Relaxed point defects in NaAgGeO3 (P212121)

Each is one defect in a periodic cell, named by the atoms that it adds and removes. Nearby atoms may have rearranged, and its site needn't be the most stable one. Unless it was free, the lattice is the bulk crystal's, which may come from another functional.

Na in place of one Ge atom (Ag16Ge15Na17O48, charge -2, atomic moments summing to 0.9 μB), relaxed in r2SCAN:
96
Lattice="9.071 7.3718 0 9.071 -7.3718 0 0 7.3718 -10.3295" pbc="T T T"
O 12.224 4.234 -9.792
O 7.627 4.281 -9.841
O 7.667 11.575 -9.785
O 12.196 11.558 -9.75
O 3.487 8.723 -9.655
O 8.039 1.376 -9.617
Ge 6.843 2.736 -9.625
Ge 11.361 2.719 -9.633
O 8.052 8.675 -9.587
O 12.661 8.697 -9.6
Ge 6.85 10.038 -9.613
Ge 11.402 10.008 -9.6
Ag 6.486 6.527 -9.154
Ag 15.7 6.452 -9.165
Ag 2.046 6.469 -9.148
Ag 11.223 6.484 -9.133
O 10.395 2.586 -8.194
O 5.871 9.974 -8.171
O 5.935 2.687 -8.13
O 10.438 9.924 -8.144
Na 4.54 4.549 -7.917
Na 13.605 4.536 -7.938
Na 8.959 4.584 -7.917
Na 9.078 11.848 -7.949
Na 4.405 8.269 -7.573
Na 9.068 0.841 -7.536
Na 9.104 8.137 -7.494
Na 13.693 8.301 -7.535
O 7.58 6.377 -7.378
O 12.468 6.456 -7.404
O 16.771 6.239 -7.34
O 3.135 6.275 -7.343
Ag 2.487 2.74 -6.326
Ag 7.046 2.705 -6.32
Ag 11.433 2.9 -6.324
Ag 6.966 10.066 -6.319
O 10.293 5.03 -6.217
Ge 11.376 6.366 -6.006
Ge 6.725 -1.069 -5.886
Ge 11.284 -1.018 -5.86
O 14.653 4.9 -5.851
O 1.013 4.988 -5.883
O 5.553 5.05 -5.868
Ge 6.722 6.486 -5.836
O 5.743 7.968 -5.816
O 5.91 0.458 -5.704
O 10.451 0.51 -5.671
O 10.607 7.936 -5.715
O 17.287 3.132 -4.657
O 8.157 2.717 -4.642
O 12.73 3.126 -4.641
O 3.688 3.171 -4.647
Ge 9.011 -2.7 -4.465
O 7.808 -1.34 -4.455
Ge 4.517 4.703 -4.452
O 12.413 6.085 -4.509
O 12.337 -1.336 -4.43
Na 9.135 4.671 -4.404
Ge 13.519 4.671 -4.44
O 7.715 6.357 -4.429
Ag 9.261 8.163 -4.064
Ag 4.73 0.922 -4.023
Ag 9.147 0.888 -4.035
Ag 13.787 0.913 -4.019
O 9.957 -2.582 -3
O 14.471 4.738 -2.969
O 5.423 4.76 -2.956
Na 2.222 2.828 -2.865
Na 11.337 2.778 -2.795
Na 15.864 2.822 -2.829
Na 6.906 2.894 -2.755
O 10.272 4.678 -2.567
Na 6.734 -0.863 -2.378
Na 6.894 6.488 -2.37
Na 11.313 6.589 -2.418
Na 11.359 -0.875 -2.327
O 12.731 1.034 -2.174
O 3.627 1.145 -2.209
O 17.262 1.133 -2.189
O 8.162 0.974 -2.128
Ag 8.83 -2.76 -1.201
Ag 13.404 -2.79 -1.162
Ag 13.311 4.588 -1.175
Ag 8.976 4.529 -1.067
Ge 9.116 -6.292 -0.718
O 10.303 -4.907 -0.745
Ge 9.121 0.922 -0.665
Ge 4.559 1.036 -0.74
Ge 13.691 0.996 -0.715
O 10.382 2.209 -0.691
O 5.802 2.361 -0.726
O 14.858 2.386 -0.721
O 5.334 -0.521 -0.551
O 9.92 -0.624 -0.454
O 14.527 -0.529 -0.533
O 9.972 6.955 -0.482

Ag in place of one O atom (Ag17Ge16Na16O47, charge +1), loosely relaxed in r2SCAN:
96
Lattice="9.071 7.3718 0 9.071 -7.3718 0 0 7.3718 -10.3295" pbc="T T T"
Ag 8.774 13.432 -10.197
O 7.83 11.439 -9.973
O 7.62 4.348 -9.862
O 12.309 4.222 -9.787
O 12.065 11.703 -9.838
Ge 6.891 9.976 -9.658
Ge 11.451 2.717 -9.593
Ge 6.804 2.818 -9.628
O 8.079 8.612 -9.616
O 3.536 8.669 -9.622
O 12.615 8.79 -9.603
Ge 11.369 10.105 -9.61
O 8.041 1.514 -9.526
Ag 2.111 6.711 -9.407
Ag 11.206 6.486 -9.186
Ag 6.575 6.476 -9.145
Ag 15.47 6.67 -8.977
O 5.814 2.744 -8.183
O 5.987 10.022 -8.171
O 10.495 2.621 -8.136
O 10.445 9.978 -8.132
Na 9.08 4.549 -8.035
Na 4.439 4.637 -7.971
Na 13.626 4.515 -7.917
Na 9.034 11.775 -7.798
Na 9.04 0.944 -7.458
Na 4.582 8.242 -7.518
Na 9.115 8.182 -7.523
Na 13.545 8.356 -7.456
O 7.713 6.298 -7.355
O 12.291 6.343 -7.37
O 16.746 6.306 -7.358
O 3.093 6.402 -7.41
Ag 6.949 2.874 -6.402
Ag 2.456 2.811 -6.301
Ag 11.592 2.782 -6.338
Ag 7.042 10.128 -6.304
O 10.115 5.007 -5.973
O 10.103 -2.329 -5.875
Ge 6.764 -0.995 -5.852
Ge 11.281 -0.942 -5.908
O 14.674 4.986 -5.869
O 5.54 5.061 -5.889
Ge 6.78 6.386 -5.882
Ge 11.322 6.364 -5.914
O 5.949 0.543 -5.674
O 10.453 0.58 -5.66
O 6.002 7.942 -5.674
O 10.502 7.89 -5.654
O 8.192 3.144 -4.731
O 12.818 3.107 -4.675
O 17.344 3.147 -4.631
O 3.694 3.182 -4.636
Ge 9.04 4.666 -4.566
O 12.36 -1.265 -4.488
Ge 4.477 4.74 -4.464
Ge 13.596 4.657 -4.457
O 7.863 6.043 -4.472
O 12.384 6.01 -4.494
Ge 9.061 -2.67 -4.44
O 7.843 -1.317 -4.443
Ag 4.691 0.856 -4.014
Ag 9.272 0.917 -3.967
Ag 13.871 0.901 -3.984
Ag 9.336 8.253 -3.927
O 10.037 4.675 -3.117
O 10.01 -2.596 -2.977
Na 6.659 2.755 -2.964
O 5.433 4.808 -2.996
O 14.498 4.751 -2.965
Na 11.429 2.767 -2.865
Na 2.281 2.849 -2.786
Na 15.971 2.825 -2.759
Na 11.366 6.487 -2.512
Na 6.813 -0.871 -2.357
Na 11.377 -0.836 -2.397
Na 6.8 6.565 -2.39
O 3.607 1.039 -2.185
O 8.18 1.116 -2.159
O 12.753 1.056 -2.185
O 17.397 1.013 -2.062
Ag 8.847 4.019 -1.542
Ag 8.882 -2.769 -1.191
Ag 13.44 -2.771 -1.182
Ag 13.353 4.614 -1.169
O 10.372 -4.977 -0.672
Ge 9.151 0.938 -0.711
Ge 4.587 0.977 -0.737
Ge 13.664 1.062 -0.698
O 5.796 2.332 -0.736
O 10.363 2.296 -0.721
O 14.857 2.426 -0.741
Ge 9.2 -6.363 -0.523
O 5.385 -0.561 -0.526
O 9.986 -0.583 -0.544
O 14.481 -0.475 -0.445

Ag in place of one O atom (Ag17Ge16Na16O47, charge -1), loosely relaxed in r2SCAN:
96
Lattice="9.071 7.3718 0 9.071 -7.3718 0 0 7.3718 -10.3295" pbc="T T T"
Ag 9.108 13.481 -10.18
O 7.78 11.5 -9.921
O 12.21 4.198 -9.791
O 7.544 4.351 -9.83
Ge 6.842 10.024 -9.652
O 12.229 11.532 -9.727
O 7.974 1.53 -9.565
Ge 11.356 2.679 -9.61
Ge 6.731 2.814 -9.613
O 8.024 8.641 -9.608
O 12.583 8.641 -9.586
O 3.481 8.669 -9.628
Ge 11.378 10.007 -9.548
Ag 2.51 6.391 -9.425
Ag 11.145 6.425 -9.188
Ag 6.553 6.471 -9.142
Ag 15.607 6.556 -9.089
O 5.911 10.03 -8.177
O 10.435 2.614 -8.128
O 5.788 2.693 -8.141
O 10.435 9.897 -8.077
Na 9.033 4.504 -8.003
Na 13.578 4.505 -7.939
Na 4.486 4.545 -7.832
Na 9.068 11.746 -7.792
Na 9.101 0.841 -7.567
Na 9.057 8.153 -7.531
Na 4.584 8.252 -7.522
Na 13.569 8.254 -7.506
O 12.254 6.303 -7.36
O 16.79 6.271 -7.361
O 7.703 6.267 -7.332
O 3.269 6.379 -7.275
Ag 6.959 2.787 -6.365
Ag 11.551 2.75 -6.307
Ag 6.991 10.132 -6.311
Ag 2.451 2.733 -6.223
Ge 6.773 -0.999 -5.881
Ge 11.335 -0.952 -5.862
O 1.073 5.038 -5.857
O 10.093 4.982 -5.945
O 14.648 5.006 -5.892
Ge 6.78 6.38 -5.855
Ge 11.29 6.351 -5.905
O 5.573 5.027 -5.812
O 5.942 0.533 -5.703
O 10.465 0.56 -5.674
O 6.006 7.939 -5.667
O 10.457 7.873 -5.668
O 8.179 3.144 -4.679
O 17.312 3.197 -4.652
O 12.802 3.138 -4.644
O 3.699 3.192 -4.562
O 7.846 -1.284 -4.456
Ge 9.031 4.664 -4.52
Ge 13.582 4.694 -4.46
O 12.351 6.033 -4.477
Ge 9.061 -2.643 -4.439
O 12.361 -1.274 -4.392
Ge 4.495 4.744 -4.389
O 7.871 6.055 -4.439
Ag 4.666 0.89 -4.045
Ag 9.274 0.948 -3.982
Ag 13.837 0.915 -3.987
Ag 9.26 8.347 -3.985
O 10.032 4.682 -3.076
O 9.98 -2.582 -2.954
O 14.504 4.826 -2.985
Na 6.649 2.773 -2.926
O 5.469 4.821 -2.934
Na 11.433 2.807 -2.796
Na 15.859 2.93 -2.799
Na 2.25 2.878 -2.747
Na 11.323 6.519 -2.461
Na 6.802 -0.812 -2.377
Na 11.323 -0.824 -2.359
Na 6.84 6.593 -2.368
O 12.705 1.043 -2.174
O 3.574 1.07 -2.202
O 8.158 1.144 -2.165
O 17.221 1.238 -2.195
Ag 8.816 4.041 -1.483
Ag 8.824 -2.761 -1.165
Ag 4.319 -2.694 -1.13
Ag 13.42 -2.741 -1.13
Ge 9.031 -6.34 -0.668
O 10.279 -4.978 -0.695
Ge 4.543 1.007 -0.745
Ge 9.105 0.956 -0.699
Ge 13.641 1.022 -0.7
O 10.352 2.287 -0.681
O 5.757 2.365 -0.747
O 14.775 2.438 -0.727
O 9.903 -0.588 -0.535
O 5.374 -0.519 -0.543
O 14.514 -0.49 -0.502

Ge in place of one O atom (Ag16Ge17Na16O47, charge +2), loosely relaxed in r2SCAN:
96
Lattice="9.071 7.3718 0 9.071 -7.3718 0 0 7.3718 -10.3295" pbc="T T T"
Ge 9.196 13.59 -10.087
O 12.18 4.062 -9.854
O 7.718 11.512 -9.941
O 7.646 4.342 -9.803
O 12.289 11.573 -9.768
Ge 11.314 2.553 -9.66
O 3.373 8.476 -9.682
Ge 6.836 9.979 -9.665
O 7.999 1.49 -9.617
Ge 6.792 2.833 -9.591
O 8.081 8.676 -9.616
O 12.631 8.69 -9.616
Ge 11.435 10.038 -9.583
Ag 11.141 6.454 -9.225
Ag 15.802 6.552 -9.164
Ag 2.275 6.154 -9.137
Ag 6.588 6.48 -9.138
O 10.417 2.536 -8.165
O 5.922 10.025 -8.188
O 5.871 2.679 -8.115
O 10.502 9.959 -8.114
Na 9.087 4.518 -7.967
Na 13.527 4.465 -7.987
Na 4.584 4.541 -7.823
Na 9.045 11.702 -7.733
Na 9.092 8.195 -7.544
Na 4.572 8.251 -7.534
Na 13.565 8.274 -7.5
Na 9.04 0.913 -7.418
O 12.222 6.281 -7.424
O 16.826 6.259 -7.373
O 7.717 6.295 -7.342
O 3.283 6.365 -7.244
Ag 11.548 2.761 -6.369
Ag 2.507 2.783 -6.273
Ag 6.988 2.834 -6.3
Ag 6.985 10.139 -6.329
Ge 11.283 6.367 -5.951
Ge 6.782 -1.008 -5.896
O 10.104 4.985 -5.88
O 14.658 5.006 -5.94
Ge 6.784 6.405 -5.872
Ge 11.349 -0.956 -5.818
O 5.979 0.536 -5.758
O 1.094 5.039 -5.845
O 5.602 5.035 -5.805
O 10.487 7.904 -5.707
O 5.989 7.953 -5.694
O 10.5 0.563 -5.637
O 12.781 3.161 -4.702
O 17.307 3.208 -4.693
O 3.728 3.177 -4.603
O 8.197 3.185 -4.595
O 12.379 6.069 -4.554
O 7.856 -1.283 -4.476
Ge 9.019 4.719 -4.47
Ge 13.571 4.709 -4.522
Ge 9.066 -2.644 -4.443
O 12.396 -1.282 -4.383
Ge 4.515 4.728 -4.398
O 7.864 6.105 -4.443
Ag 4.731 0.884 -4.078
Ag 9.225 8.368 -4.075
Ag 13.839 0.935 -4.016
Ag 9.295 0.963 -3.967
O 9.978 -2.596 -2.956
O 9.978 4.796 -2.968
O 14.468 4.857 -3.031
Na 6.635 2.768 -2.889
Na 15.812 2.989 -2.859
O 5.453 4.788 -2.918
Na 2.28 2.849 -2.798
Na 11.441 2.803 -2.841
Na 11.387 6.599 -2.609
Na 6.72 6.618 -2.463
Na 6.821 -0.799 -2.392
Na 11.375 -0.839 -2.36
O 17.087 1.236 -2.326
O 3.644 1.036 -2.234
O 12.777 1.058 -2.171
O 8.202 1.251 -2.16
Ag 8.86 4.281 -1.33
Ag 8.87 -2.769 -1.162
Ag 13.386 -2.838 -1.161
Ag 13.395 4.651 -1.204
Ge 8.886 -6.315 -0.828
O 10.27 -5.137 -0.784
Ge 4.54 0.921 -0.739
Ge 9.157 1.019 -0.714
Ge 13.72 1.055 -0.706
O 5.722 2.303 -0.71
O 10.364 2.395 -0.69
O 14.828 2.486 -0.707
O 9.951 -0.523 -0.573
O 5.404 -0.582 -0.528
O 14.603 -0.456 -0.47

Ge in place of one O atom (Ag16Ge17Na16O47, charge +4), loosely relaxed in r2SCAN:
96
Lattice="9.071 7.3718 0 9.071 -7.3718 0 0 7.3718 -10.3295" pbc="T T T"
O 12.295 4.139 -9.895
O 12.258 11.742 -9.846
Ge 11.39 2.65 -9.671
O 7.689 4.211 -9.737
O 8.328 8.821 -9.695
Ge 10.726 10.927 -9.678
O 7.798 11.603 -9.724
O 8.051 1.297 -9.648
Ge 6.876 2.657 -9.568
O 12.62 8.338 -9.622
O 3.52 8.656 -9.625
Ge 6.973 10.036 -9.587
Ag 6.711 6.425 -9.277
Ag 15.722 6.474 -9.275
Ag 11.264 6.071 -9.193
Ag 1.986 6.538 -9.117
O 10.443 2.607 -8.207
O 5.9 2.565 -8.132
O 6.055 9.907 -8.12
O 10.269 10.34 -8.105
Na 13.699 4.427 -7.96
Na 4.451 4.419 -7.898
Na 9.059 4.424 -7.825
Na 8.813 12.012 -7.63
Na 9.092 0.887 -7.498
O 7.762 6.298 -7.454
Na 4.586 8.211 -7.54
Na 13.495 8.216 -7.484
Na 9.152 8.265 -7.523
O 7.62 -0.915 -7.384
O 12.295 6.152 -7.299
O 3.117 6.303 -7.346
Ag 11.578 2.779 -6.446
Ag 6.982 2.714 -6.26
Ag 2.297 2.888 -6.275
Ag 7.064 10.068 -6.226
Ge 6.827 6.347 -5.955
Ge 6.69 -0.925 -5.91
O 5.612 4.993 -5.948
O 14.689 4.987 -5.9
Ge 11.325 -0.947 -5.829
O 10.154 4.932 -5.797
Ge 11.345 6.31 -5.85
O 10.119 -2.292 -5.728
O 5.833 0.577 -5.676
O 6.051 7.88 -5.683
O 10.587 7.893 -5.729
O 10.564 0.611 -5.555
O 12.811 3.096 -4.764
O 3.644 3.218 -4.668
O 8.277 3.061 -4.581
O 17.343 3.213 -4.563
O 7.784 -1.218 -4.49
O 12.488 -1.25 -4.455
Ge 13.611 4.641 -4.507
Ge 4.571 4.692 -4.497
O 7.894 6.01 -4.535
Ge 8.971 -2.577 -4.364
Ge 9.04 4.635 -4.415
O 12.39 5.969 -4.406
Ag 13.428 0.979 -4.337
Ag 9.334 8.288 -4.066
Ag 9.164 0.855 -3.972
Ag 4.637 0.983 -4.016
Na 11.303 2.918 -3.14
O 14.512 4.586 -3.012
O 5.54 4.726 -3.042
Na 15.871 2.743 -2.866
O 9.936 4.723 -2.888
O 9.84 -2.432 -2.831
Na 6.784 2.731 -2.808
Na 2.254 2.887 -2.803
Na 6.464 -0.87 -2.626
Na 6.864 6.58 -2.604
Na 11.453 -0.954 -2.435
Na 11.351 6.578 -2.382
O 8.009 0.758 -2.196
O 17.279 1.079 -2.25
O 3.668 1.137 -2.146
O 12.431 1.189 -1.847
Ag 13.503 -2.866 -1.251
Ag 13.416 4.552 -1.227
Ag 8.807 -2.684 -1.062
Ag 9.022 4.572 -1.009
Ge 9.112 -6.348 -0.759
O 14.639 -0.598 -0.776
O 10.264 -4.936 -0.744
Ge 13.828 0.918 -0.655
Ge 4.626 1.03 -0.695
O 5.9 2.332 -0.666
O 14.861 2.372 -0.686
Ge 8.414 0.155 -0.622
O 5.454 -0.535 -0.546
O 10.246 -0.104 -0.53
O 9.948 6.87 -0.536
Ge 11.247 1.417 -0.404

Ge in place of one O atom (Ag16Ge17Na16O47, charge -2), loosely relaxed in r2SCAN:
96
Lattice="9.071 7.3718 0 9.071 -7.3718 0 0 7.3718 -10.3295" pbc="T T T"
O 7.372 4.454 -9.929
O 7.652 11.345 -9.865
Ag 16.56 6.421 -9.824
Ge 6.695 2.848 -9.682
O 12.292 4.273 -9.742
O 12.272 11.473 -9.675
O 8.053 1.72 -9.617
Ge 11.37 2.783 -9.598
O 7.982 8.512 -9.603
O 12.542 8.588 -9.593
O 3.463 8.759 -9.587
Ge 6.771 9.885 -9.621
Ge 11.384 9.987 -9.545
Ag 11.124 6.416 -9.196
Ag 6.425 6.505 -9.107
Ag 2.279 6.485 -8.773
O 5.78 2.677 -8.192
O 10.433 2.718 -8.122
Na 8.93 4.519 -8.094
O 5.859 9.902 -8.123
O 10.411 9.901 -8.089
Na 13.786 4.628 -8.045
Na 9.072 11.966 -8.019
Na 4.522 4.516 -7.84
Na 9.115 0.81 -7.671
Na 13.69 8.155 -7.616
Na 9.021 8.172 -7.529
O 12.267 6.308 -7.406
O 16.696 6.348 -7.382
Na 4.559 8.279 -7.391
O 7.629 6.284 -7.338
O 3.486 6.342 -7.024
Ag 6.952 2.747 -6.429
Ag 7.019 10.186 -6.378
Ag 2.449 2.75 -6.276
Ag 11.576 2.827 -6.348
O 10.05 4.99 -6.064
Ge 11.26 6.34 -5.982
O 10.129 -2.3 -5.863
Ge 6.748 -0.96 -5.9
O 14.648 5.01 -5.894
Ge 11.362 -0.964 -5.757
O 5.6 4.97 -5.774
Ge 6.782 6.343 -5.813
O 5.877 0.549 -5.669
O 10.427 7.855 -5.702
O 10.54 0.576 -5.618
O 6.039 7.907 -5.556
O 8.165 3.078 -4.756
O 12.841 3.093 -4.681
O 17.263 3.234 -4.7
O 3.661 3.177 -4.591
Ge 9.065 4.576 -4.592
O 12.343 6.018 -4.581
Ge 9.012 -2.611 -4.47
Ge 13.557 4.681 -4.501
O 7.798 -1.26 -4.442
Ge 4.506 4.696 -4.368
O 7.914 5.982 -4.448
O 12.35 -1.345 -4.277
Ag 4.682 0.915 -3.993
Ag 9.284 0.922 -3.965
Ag 9.255 8.369 -4.007
Ag 13.851 0.829 -3.908
O 10.129 4.513 -3.231
O 9.928 -2.568 -2.986
O 14.411 4.835 -2.987
O 5.501 4.763 -2.93
Na 11.45 2.747 -2.802
Na 6.781 2.813 -2.803
Na 2.23 2.911 -2.757
Na 15.787 2.954 -2.834
Na 11.345 6.501 -2.661
Na 11.317 -0.891 -2.287
Na 6.72 -0.812 -2.343
Na 6.932 6.586 -2.343
O 3.534 1.09 -2.22
O 8.162 1.087 -2.16
O 17.254 1.411 -2.225
O 12.682 0.98 -2.149
Ag 8.956 4.353 -1.327
Ag 8.747 -2.735 -1.205
Ag 13.495 -2.741 -1.101
Ag 13.275 4.661 -1.14
O 14.72 2.403 -0.76
Ge 9.117 -6.199 -0.722
O 10.3 -4.725 -0.701
Ge 13.641 0.946 -0.68
Ge 4.425 0.96 -0.718
Ge 9.093 0.952 -0.684
O 5.716 2.239 -0.734
O 10.312 2.297 -0.653
O 5.246 -0.569 -0.52
O 9.893 -0.595 -0.531
O 14.504 -0.536 -0.414
Ge 9.965 6.435 -0.311

Ge in place of one O atom (Ag16Ge17Na16O47, charge +1, atomic moments summing to 0.7 μB), loosely relaxed in r2SCAN:
96
Lattice="9.071 7.3718 0 9.071 -7.3718 0 0 7.3718 -10.3295" pbc="T T T"
Ge 9.18 13.705 -10.196
O 7.699 11.405 -9.899
O 12.279 4.153 -9.795
O 7.605 4.334 -9.822
O 8.085 1.503 -9.67
O 3.393 8.574 -9.65
Ge 6.821 9.902 -9.651
O 12.291 11.542 -9.742
Ge 11.372 2.666 -9.634
Ge 6.82 2.783 -9.62
O 8.053 8.571 -9.633
O 12.604 8.674 -9.606
Ge 11.412 10.029 -9.57
Ag 11.166 6.425 -9.212
Ag 15.78 6.537 -9.199
Ag 2.172 6.133 -9.124
Ag 6.557 6.46 -9.137
O 10.44 2.628 -8.158
O 5.896 9.917 -8.173
O 5.915 2.62 -8.132
O 10.464 9.958 -8.109
Na 9.052 4.531 -7.975
Na 13.615 4.476 -7.953
Na 4.6 4.501 -7.854
Na 8.993 11.751 -7.816
Na 9.088 8.183 -7.56
Na 9.115 0.88 -7.522
Na 4.529 8.205 -7.528
Na 13.587 8.244 -7.516
O 12.243 6.268 -7.394
O 16.784 6.302 -7.353
O 3.286 6.298 -7.269
O 7.705 6.301 -7.338
Ag 11.56 2.793 -6.358
Ag 2.489 2.79 -6.28
Ag 7.021 2.788 -6.317
Ag 6.981 10.122 -6.347
Ge 6.762 -0.977 -5.878
O 1.065 5.04 -5.873
O 10.09 4.992 -5.881
O 14.652 5.019 -5.903
Ge 6.782 6.397 -5.861
Ge 11.284 6.362 -5.938
Ge 11.351 -0.982 -5.847
O 5.616 5.012 -5.819
O 5.934 0.553 -5.703
O 10.526 0.553 -5.675
O 5.965 7.931 -5.672
O 10.485 7.903 -5.727
O 12.776 3.161 -4.676
O 17.274 3.23 -4.711
O 3.73 3.175 -4.615
O 8.2 3.177 -4.603
Ge 9.042 -2.628 -4.464
O 7.839 -1.261 -4.46
Ge 9.019 4.711 -4.461
Ge 13.562 4.713 -4.495
O 12.355 6.062 -4.52
O 12.393 -1.303 -4.403
Ge 4.531 4.72 -4.41
O 7.868 6.104 -4.435
Ag 9.267 8.406 -4.087
Ag 4.696 0.882 -4.027
Ag 9.313 0.942 -4
Ag 13.829 0.925 -3.991
O 9.962 -2.574 -2.983
O 9.979 4.773 -2.97
O 14.458 4.854 -3.003
Na 6.67 2.764 -2.87
O 5.48 4.795 -2.939
Na 11.408 2.822 -2.826
Na 2.301 2.901 -2.803
Na 15.812 2.996 -2.85
Na 11.363 6.567 -2.553
Na 6.797 -0.794 -2.37
Na 11.379 -0.847 -2.374
Na 6.795 6.641 -2.408
O 17.189 1.341 -2.331
O 3.583 1.035 -2.208
O 12.73 1.084 -2.176
O 8.219 1.185 -2.18
Ag 8.856 4.269 -1.3
Ag 8.845 -2.736 -1.177
Ag 13.384 4.625 -1.176
Ag 13.448 -2.789 -1.147
Ge 9.066 -6.221 -0.872
O 10.327 -4.905 -0.771
Ge 4.501 0.925 -0.723
Ge 9.157 0.979 -0.718
Ge 13.676 1.045 -0.71
O 5.73 2.259 -0.728
O 10.344 2.37 -0.677
O 14.822 2.447 -0.713
O 9.987 -0.545 -0.574
O 5.34 -0.595 -0.513
O 14.528 -0.476 -0.503

Ge in place of one O atom (Ag16Ge17Na16O47, charge +3, atomic moments summing to 0.9 μB), loosely relaxed in r2SCAN:
96
Lattice="9.071 7.3718 0 9.071 -7.3718 0 0 7.3718 -10.3295" pbc="T T T"
O 12.279 4.147 -9.876
O 12.304 11.74 -9.822
Ge 11.376 2.657 -9.656
O 7.691 4.185 -9.718
O 8.329 8.8 -9.711
Ge 10.757 10.948 -9.682
O 7.769 11.593 -9.75
O 8.056 1.272 -9.639
Ge 6.884 2.642 -9.551
O 12.632 8.371 -9.629
O 3.498 8.661 -9.616
Ge 6.983 10 -9.609
Ag 6.66 6.392 -9.255
Ag 15.715 6.462 -9.269
Ag 11.238 6.106 -9.206
Ag 1.993 6.525 -9.123
O 10.428 2.611 -8.193
O 5.898 2.53 -8.121
O 6.057 9.902 -8.136
O 10.283 10.343 -8.118
Na 13.699 4.421 -7.967
Na 4.493 4.431 -7.898
Na 9.042 4.441 -7.83
Na 8.795 11.997 -7.656
Na 4.61 8.184 -7.565
Na 9.15 8.25 -7.563
Na 9.085 0.884 -7.48
Na 13.489 8.207 -7.486
O 7.613 -0.924 -7.376
O 7.751 6.292 -7.424
O 12.28 6.143 -7.315
O 3.12 6.303 -7.344
Ag 11.575 2.778 -6.437
Ag 6.982 2.709 -6.256
Ag 2.321 2.897 -6.301
Ag 7.064 10.065 -6.25
Ge 6.688 -0.934 -5.899
O 5.61 4.996 -5.93
O 14.673 4.985 -5.906
Ge 11.335 6.312 -5.862
Ge 6.82 6.356 -5.937
O 10.101 -2.288 -5.762
Ge 11.322 -0.956 -5.83
O 10.141 4.943 -5.799
O 5.819 0.561 -5.671
O 6.036 7.887 -5.675
O 10.581 7.896 -5.749
O 10.565 0.603 -5.554
O 12.791 3.114 -4.747
O 3.638 3.218 -4.67
O 8.261 3.085 -4.587
O 17.335 3.203 -4.586
O 12.479 -1.259 -4.454
O 7.772 -1.244 -4.482
Ge 4.567 4.688 -4.487
Ge 13.606 4.653 -4.503
O 7.888 6.034 -4.513
Ge 8.976 -2.59 -4.38
Ge 9.027 4.648 -4.415
O 12.382 5.982 -4.417
Ag 13.426 0.992 -4.333
Ag 9.337 8.296 -4.075
Ag 4.638 0.99 -4.004
Ag 9.261 0.82 -3.9
Na 11.285 2.921 -3.13
O 14.521 4.612 -3.017
O 5.531 4.72 -3.029
O 9.873 -2.477 -2.87
O 9.936 4.74 -2.894
Na 6.812 2.722 -2.795
Na 15.898 2.767 -2.846
Na 2.244 2.901 -2.802
Na 6.494 -0.834 -2.598
Na 6.862 6.573 -2.585
Na 11.432 -0.939 -2.446
Na 11.358 6.585 -2.389
O 8.055 0.849 -2.173
O 17.288 1.072 -2.247
O 3.64 1.16 -2.151
O 12.466 1.213 -1.862
Ag 13.493 -2.867 -1.235
Ag 13.435 4.565 -1.221
Ag 8.818 -2.689 -1.072
Ag 9.019 4.556 -1.016
Ge 9.116 -6.356 -0.752
O 14.633 -0.598 -0.77
O 10.268 -4.949 -0.736
Ge 13.838 0.928 -0.657
Ge 4.597 1.029 -0.698
O 5.867 2.335 -0.666
O 14.89 2.365 -0.686
O 10.297 -0.075 -0.555
Ge 8.423 0.086 -0.634
O 5.387 -0.537 -0.548
O 9.955 6.862 -0.54
Ge 11.259 1.445 -0.427

Ge in place of one O atom (Ag16Ge17Na16O47, charge -1, atomic moments summing to 0.6 μB), loosely relaxed in r2SCAN:
96
Lattice="9.071 7.3718 0 9.071 -7.3718 0 0 7.3718 -10.3295" pbc="T T T"
O 7.444 4.411 -9.894
O 7.641 11.368 -9.878
O 8.058 1.64 -9.651
Ge 6.734 2.82 -9.672
O 12.306 4.246 -9.749
O 12.302 11.492 -9.703
Ge 11.385 2.76 -9.604
O 8.005 8.529 -9.622
O 12.56 8.619 -9.602
O 3.452 8.713 -9.594
Ge 6.784 9.888 -9.631
Ge 11.396 10.01 -9.553
Ag 16.102 6.429 -9.471
Ag 11.154 6.42 -9.19
Ag 6.469 6.493 -9.112
Ag 2.287 6.355 -9.01
O 5.833 2.648 -8.176
O 10.435 2.703 -8.138
Na 8.967 4.535 -8.057
O 5.867 9.885 -8.137
O 10.428 9.932 -8.098
Na 13.718 4.558 -7.98
Na 9.044 11.885 -7.948
Na 4.565 4.5 -7.84
Na 9.159 0.818 -7.639
Na 13.661 8.186 -7.582
Na 9.043 8.182 -7.543
O 12.272 6.301 -7.381
Na 4.543 8.24 -7.434
O 7.701 -1.03 -7.318
O 7.658 6.301 -7.337
O 3.404 6.308 -7.156
Ag 6.995 2.752 -6.404
Ag 11.571 2.831 -6.356
Ag 7.005 10.167 -6.376
Ag 2.466 2.765 -6.279
O 10.066 5.003 -6.015
Ge 11.271 6.36 -5.952
Ge 6.759 -0.95 -5.867
O 14.646 5.04 -5.885
O 1.067 5.058 -5.871
Ge 11.372 -0.98 -5.813
O 5.614 4.988 -5.795
Ge 6.789 6.367 -5.824
O 5.898 0.565 -5.659
O 10.556 0.562 -5.664
O 10.446 7.885 -5.718
O 6.013 7.917 -5.59
O 8.194 3.111 -4.718
O 12.819 3.137 -4.687
O 17.266 3.242 -4.719
O 3.698 3.17 -4.605
Ge 9.061 4.624 -4.555
Ge 9.028 -2.612 -4.472
Ge 13.55 4.714 -4.49
O 12.327 6.05 -4.523
O 7.818 -1.255 -4.426
Ge 4.529 4.698 -4.387
O 7.907 6.025 -4.44
O 12.379 -1.334 -4.343
Ag 4.662 0.895 -3.988
Ag 9.312 0.921 -3.999
Ag 9.272 8.394 -4.038
Ag 13.839 0.866 -3.936
O 10.106 4.598 -3.166
O 9.944 -2.572 -2.988
O 14.432 4.85 -2.991
Na 15.796 2.97 -2.86
O 5.507 4.76 -2.938
Na 6.76 2.782 -2.839
Na 11.421 2.782 -2.832
Na 2.264 2.911 -2.783
Na 11.307 6.488 -2.514
Na 11.35 -0.879 -2.328
Na 6.746 -0.798 -2.342
O 17.262 1.418 -2.268
Na 6.933 6.576 -2.314
O 3.516 1.041 -2.192
O 12.666 1.045 -2.181
O 8.204 1.105 -2.18
Ag 8.935 4.275 -1.347
Ag 8.779 -2.724 -1.196
Ag 13.337 4.622 -1.154
Ag 13.485 -2.766 -1.122
Ge 9.123 -6.174 -0.775
O 14.752 2.411 -0.757
O 10.328 -4.758 -0.724
Ge 4.449 0.948 -0.712
Ge 9.123 0.958 -0.697
Ge 13.623 0.992 -0.716
O 5.725 2.233 -0.742
O 10.326 2.322 -0.66
O 5.265 -0.584 -0.505
O 9.941 -0.578 -0.54
O 14.451 -0.523 -0.525
Ge 9.492 6.372 -0.083
